Relaxed structures from a DFT study of aniline adsorbed on a free monolayer of WS2

They can include metastable forms and reference structures, such as a clean host or a free molecule. Learned potentials proposed many of the starting structures, and made any amorphous part.

A slab (C6H7NS32W16), relaxed in r2SCAN+rVV10 with the first atom held:
62
Lattice="12.6823 0 0 -6.3411 10.9832 0 0 0 24" pbc="T T F"
S 1.585 0.915 5
S 4.758 0.915 4.993
S 7.93 0.914 5.001
S 11.099 0.914 5.003
S 0.002 3.661 5.003
S 3.174 3.663 5
S 6.344 3.662 4.999
S 9.515 3.661 5.002
S -1.582 6.406 5.002
S 1.589 6.408 5.003
S 4.758 6.409 5.003
S 7.928 6.407 5.001
S -3.169 9.152 4.998
S 0.004 9.152 5
S 3.172 9.153 5.005
S 6.341 9.152 5.002
W 0.002 1.83 6.564
W 3.175 1.829 6.559
W 6.342 1.83 6.56
W 9.513 1.83 6.564
W -1.583 4.576 6.566
W 1.588 4.576 6.563
W 4.76 4.577 6.562
W 7.929 4.576 6.562
W -3.168 7.322 6.562
W 0.002 7.323 6.564
W 3.173 7.322 6.566
W 6.344 7.322 6.565
W -4.754 10.066 6.562
W -1.583 10.069 6.559
W 1.586 10.069 6.566
W 4.758 10.068 6.567
S 1.59 0.913 8.122
S 4.757 0.915 8.116
S 7.925 0.918 8.127
S 11.099 0.916 8.128
S 0.004 3.66 8.128
S 3.176 3.659 8.123
S 6.344 3.659 8.124
S 9.512 3.661 8.127
S -1.584 6.409 8.126
S 1.587 6.407 8.128
S 4.759 6.405 8.128
S 7.93 6.406 8.126
S -3.167 9.153 8.123
S -0.002 9.154 8.127
S 3.171 9.154 8.129
S 6.345 9.153 8.127
H 1.437 1.837 10.996
H 2.273 3.289 10.99
C 3.467 0.244 11.232
C 5.883 0.242 11.231
C 3.448 1.646 11.243
C 5.869 1.633 11.235
H 6.803 2.185 11.232
C 4.671 2.332 11.238
H 4.672 3.417 11.247
H -1.679 9.456 11.221
C -1.669 10.54 11.229
H -3.813 10.682 11.235
H 0.48 10.684 11.229
N 2.251 2.336 11.316

A slab (C6H7NS32W16), relaxed in r2SCAN+rVV10 with the first atom held:
62
Lattice="12.6823 0 0 -6.3411 10.9832 0 0 0 24" pbc="T T F"
S 1.585 0.915 5
S 4.755 0.913 4.998
S 7.927 0.912 5
S 11.096 0.912 5
S 0 3.659 5.003
S 3.17 3.658 5.005
S 6.34 3.659 5.002
S 9.511 3.658 5.002
S -1.585 6.402 5
S 1.585 6.402 5.004
S 4.755 6.402 5.004
S 7.925 6.403 5
S -3.172 9.148 4.99
S 0.001 9.146 4.997
S 3.17 9.147 5
S 6.339 9.147 4.997
W -0.001 1.827 6.563
W 3.171 1.826 6.564
W 6.341 1.827 6.561
W 9.511 1.827 6.563
W -1.586 4.574 6.564
W 1.585 4.572 6.567
W 4.756 4.572 6.567
W 7.926 4.574 6.564
W -3.171 7.321 6.559
W -0.001 7.318 6.563
W 3.17 7.318 6.566
W 6.341 7.319 6.563
W -4.755 10.062 6.556
W -1.587 10.062 6.555
W 1.584 10.063 6.561
W 4.755 10.064 6.561
S 1.583 0.906 8.123
S 4.758 0.905 8.121
S 7.925 0.91 8.124
S 11.097 0.91 8.125
S -0.002 3.657 8.128
S 3.17 3.654 8.13
S 6.342 3.656 8.127
S 9.511 3.658 8.126
S -1.589 6.406 8.126
S 1.583 6.405 8.128
S 4.757 6.405 8.128
S 7.928 6.406 8.125
S -3.171 9.152 8.114
S -0.003 9.151 8.123
S 3.17 9.15 8.125
S 6.343 9.151 8.123
H 2.403 1.512 10.979
H 4.077 1.468 10.99
H -3.252 6.745 11.25
C -3.223 7.828 11.245
H -1.076 7.945 11.242
H 7.322 8.059 11.23
C -2.006 8.504 11.243
C -4.402 8.567 11.236
C -1.963 9.89 11.239
C -4.372 9.954 11.231
H -1.008 10.406 11.244
H -5.298 10.52 11.231
C -3.149 10.638 11.241
N 3.226 1.037 11.315

A slab (C6H7NS32W16), relaxed in r2SCAN+rVV10 with the first atom held:
62
Lattice="12.6823 0 0 -6.3411 10.9832 0 0 0 24" pbc="T T F"
S 1.585 0.915 5
S 4.753 0.913 5.004
S 7.922 0.913 5.002
S 11.094 0.914 4.993
S -0.004 3.662 5.001
S 3.167 3.66 5.004
S 6.336 3.659 5.004
S 9.508 3.661 5
S -1.589 6.407 5.004
S 1.581 6.406 5.004
S 4.752 6.404 5.003
S 7.924 6.405 5.002
S -3.172 9.151 5.003
S -0.003 9.152 5.006
S 3.165 9.151 5.001
S 6.339 9.15 4.998
W -0.005 1.828 6.559
W 3.168 1.829 6.565
W 6.339 1.829 6.565
W 9.51 1.828 6.561
W -1.59 4.575 6.563
W 1.581 4.575 6.565
W 4.752 4.575 6.567
W 7.923 4.575 6.564
W -3.174 7.321 6.566
W -0.004 7.321 6.567
W 3.167 7.321 6.564
W 6.338 7.321 6.562
W -4.759 10.066 6.562
W -1.588 10.066 6.567
W 1.584 10.067 6.566
W 4.753 10.068 6.559
S 1.579 0.912 8.123
S 4.753 0.915 8.129
S 7.927 0.916 8.128
S 11.094 0.913 8.116
S -0.008 3.658 8.124
S 3.165 3.659 8.129
S 6.339 3.659 8.128
S 9.508 3.657 8.125
S -1.59 6.404 8.129
S 1.583 6.405 8.128
S 4.753 6.407 8.127
S 7.922 6.405 8.127
S -3.176 9.152 8.128
S -0.002 9.152 8.13
S 3.172 9.153 8.127
S 6.336 9.152 8.124
H 1.705 1.857 10.989
H 0.847 3.296 11.001
C 9.966 0.194 11.235
C 12.382 0.232 11.231
C -0.302 1.633 11.246
C 9.96 1.585 11.245
H 9.018 2.123 11.244
C 11.148 2.302 11.247
H 4.872 9.426 11.216
C 4.846 10.51 11.228
H 2.695 10.622 11.234
H -5.695 10.684 11.23
N 0.885 2.341 11.321
H -1.552 3.387 11.258

A slab (C6H7NS32W16), relaxed in r2SCAN+rVV10 with the first atom held:
62
Lattice="12.6823 0 0 -6.3411 10.9832 0 0 0 24" pbc="T T F"
S 1.585 0.915 5
S 4.755 0.913 5.003
S 7.926 0.913 5.004
S 11.096 0.914 5.002
S -0.002 3.66 5.006
S 3.167 3.659 5.003
S 6.34 3.658 5.002
S 9.512 3.659 5.004
S -1.586 6.404 5.007
S 1.582 6.404 5.006
S 4.751 6.404 4.999
S 7.926 6.404 5
S -3.171 9.149 5.001
S -0.001 9.149 5.005
S 3.168 9.149 5.001
S 6.338 9.151 4.993
W -0.001 1.827 6.565
W 3.169 1.828 6.564
W 6.34 1.828 6.566
W 9.511 1.828 6.566
W -1.587 4.574 6.569
W 1.584 4.574 6.568
W 4.754 4.574 6.563
W 7.925 4.574 6.564
W -3.173 7.32 6.565
W -0.002 7.32 6.569
W 3.169 7.32 6.565
W 6.338 7.322 6.558
W -4.76 10.066 6.558
W -1.586 10.066 6.564
W 1.585 10.065 6.566
W 4.756 10.065 6.561
S 1.584 0.909 8.126
S 4.754 0.913 8.127
S 7.926 0.912 8.128
S 11.097 0.909 8.127
S -0.001 3.656 8.13
S 3.171 3.658 8.128
S 6.339 3.66 8.127
S 9.508 3.658 8.129
S -1.59 6.406 8.132
S 1.586 6.405 8.13
S 4.757 6.406 8.125
S 7.919 6.406 8.124
S 6.341 9.149 8.117
S -3.176 9.155 8.124
S -0.002 9.152 8.129
S 3.173 9.151 8.127
H -3.87 6.787 10.993
H -3.057 8.25 11.004
H 0.008 0.581 11.246
H 6.416 6.62 11.235
C 6.4 7.705 11.236
H 4.266 7.819 11.225
C 5.191 8.385 11.235
C -5.111 9.811 11.248
C 5.155 9.776 11.243
H 4.209 10.302 11.243
C 6.356 10.479 11.248
N -3.863 7.738 11.327
C 7.612 8.41 11.25
H -4.181 10.37 11.257
